Relaxed structures: Pm-3m AuZn(110) on R3m BaTiO3(11-20)

3 cells of AuZn(110) on 2 of BaTiO3(11-20), with [1-11] along [1-102]; the film is strained by +4.3% and +4.0% in the plane and −3.9% along its normal. The learned potential PET-MAD placed the film on the substrate, for up to three pairs of terminations. DFT then relaxed up to 6 Å on each side of the interface, with the rest of the substrate held and the rest of the film rigid, and the same atoms of each slab alone.

The interface (18 Au, 14 Ba, 42 O, 14 Ti and 18 Zn atoms), relaxed in r2SCAN+rVV10:
106
Lattice="0.0153 5.6645 0 -8.0031 0 0 0 0 46.08" pbc="T T F"
O -6.028 4.232 7.017
O -2.026 4.232 7.017
Ba -4.006 5.642 8.05
Ba -0.004 5.642 8.05
O -4.043 2.667 8.193
O -0.041 2.667 8.193
Ti -5.999 3.031 8.273
Ti -1.997 3.031 8.273
O -6.046 1.244 9.533
O -2.044 1.244 9.533
O -6.033 4.158 9.684
O -2.031 4.158 9.684
Ti -5.945 0.079 10.991
Ti -1.943 0.079 10.991
Ba -3.997 2.823 11.048
Ba 0.005 2.823 11.048
O -4.062 5.612 10.995
O -0.061 5.612 10.995
O -6.042 1.338 12.412
O -2.04 1.338 12.412
O -6.034 4.17 12.448
O -2.033 4.17 12.448
O -4.062 2.771 13.843
O -0.06 2.771 13.843
Ti -5.956 2.886 13.843
Ti -1.955 2.886 13.843
Ba -3.989 5.661 13.843
Ba 0.013 5.661 13.843
O -6.034 4.17 15.239
O -2.033 4.17 15.239
O -6.042 1.338 15.274
O -2.04 1.338 15.274
Ti -5.964 0.054 16.67
Ti -1.962 0.054 16.67
Ba -3.997 2.829 16.67
Ba 0.005 2.829 16.67
O -4.054 5.604 16.67
O -0.053 5.604 16.67
O -6.042 1.338 18.066
O -2.04 1.338 18.066
O -6.034 4.17 18.101
O -2.033 4.17 18.101
O -4.062 2.771 19.497
O -0.06 2.771 19.497
Ti -5.956 2.886 19.497
Ti -1.955 2.886 19.497
Ba -3.989 5.661 19.497
Ba 0.013 5.661 19.497
O -6.039 4.164 20.882
O -2.032 4.163 20.874
O -6.041 1.336 20.968
O -2.038 1.335 20.975
Ti -5.935 0.041 22.349
Ba -7.992 2.798 22.282
Ba -3.993 2.789 22.294
O -4.068 5.583 22.337
Ti -1.944 0.037 22.358
O -0.067 5.593 22.365
O -2.043 4.087 23.641
O -6.02 4.124 23.675
O -6.037 1.234 23.827
O -2.088 1.204 23.84
O -0.078 2.655 25.036
Ti -5.948 2.917 25.019
Ti -1.931 2.916 25.018
O -4.076 2.69 25.133
Ba -7.987 5.642 25.339
Ba -4.009 5.607 25.396
O -1.965 4.215 26.291
O -6.143 4.106 26.366
Zn -1.882 3.71 28.133
Au -1.58 1.167 28.296
Zn -6.327 3.773 28.253
Au -6.502 1.129 28.45
Zn -4.042 2.057 28.486
Au -4.071 5.031 28.844
Au -0.191 4.835 29.76
Zn -0.121 2.2 30.302
Zn -2.614 3.853 30.613
Au -5.397 2.974 30.696
Zn -5.717 0.022 30.761
Au -2.972 1.091 30.884
Au -7.064 1.155 32.589
Au -1.425 2.787 32.648
Zn -6.939 4.025 32.602
Zn -1.392 5.508 32.561
Au -4.088 4.762 32.734
Zn -4.365 1.905 32.849
Zn -5.338 0.384 34.841
Au -2.667 1.328 34.841
Zn 0.003 2.272 34.841
Au -5.33 3.216 34.841
Zn -2.66 4.16 34.841
Au 0.011 5.104 34.841
Au -6.666 1.329 36.933
Au -1.326 3.217 36.933
Au -3.988 5.105 36.933
Zn -1.34 0.383 36.964
Zn -4.002 2.272 36.964
Zn -6.665 4.16 36.964
Au -2.67 1.331 39.037
Au -5.333 3.219 39.037
Au 0.008 5.107 39.037
Zn -5.339 0.382 39.101
Zn 0.002 2.27 39.101
Zn -2.661 4.158 39.101

The strained slab of Pm-3m AuZn(110) alone (18 Au and 18 Zn atoms), relaxed in r2SCAN+rVV10:
36
Lattice="0.0153 5.6645 0 -8.0031 0 0 0 0 24" pbc="T T F"
Zn -1.018 0.119 6.612
Zn -6.825 4.296 6.578
Au -6.633 1.401 6.744
Zn -3.983 2.331 6.742
Au -1.135 3.002 6.714
Au -4.295 5.206 6.749
Zn -2.733 4.048 8.54
Au -2.497 1.116 8.574
Au -5.522 3.322 8.72
Zn -5.404 0.487 8.884
Zn -7.981 2.118 8.931
Au -0.055 4.928 9.059
Zn -4.136 1.965 10.762
Au -1.674 3.04 10.811
Au -4.154 4.788 10.83
Zn -1.605 0.201 10.955
Au -6.78 1.033 11.033
Zn -6.841 3.757 11.022
Zn -5.332 0.349 13.065
Au -2.662 1.293 13.065
Zn -7.995 2.237 13.065
Au -5.324 3.181 13.065
Zn -2.654 4.125 13.065
Au -7.987 5.069 13.065
Zn -1.334 0.349 15.187
Au -6.661 1.294 15.156
Zn -3.997 2.237 15.187
Au -1.32 3.182 15.156
Zn -6.66 4.125 15.187
Au -3.983 5.071 15.156
Zn -5.333 0.347 17.325
Au -2.665 1.296 17.261
Zn -7.996 2.236 17.325
Au -5.327 3.184 17.261
Zn -2.655 4.124 17.325
Au 0.013 5.072 17.261
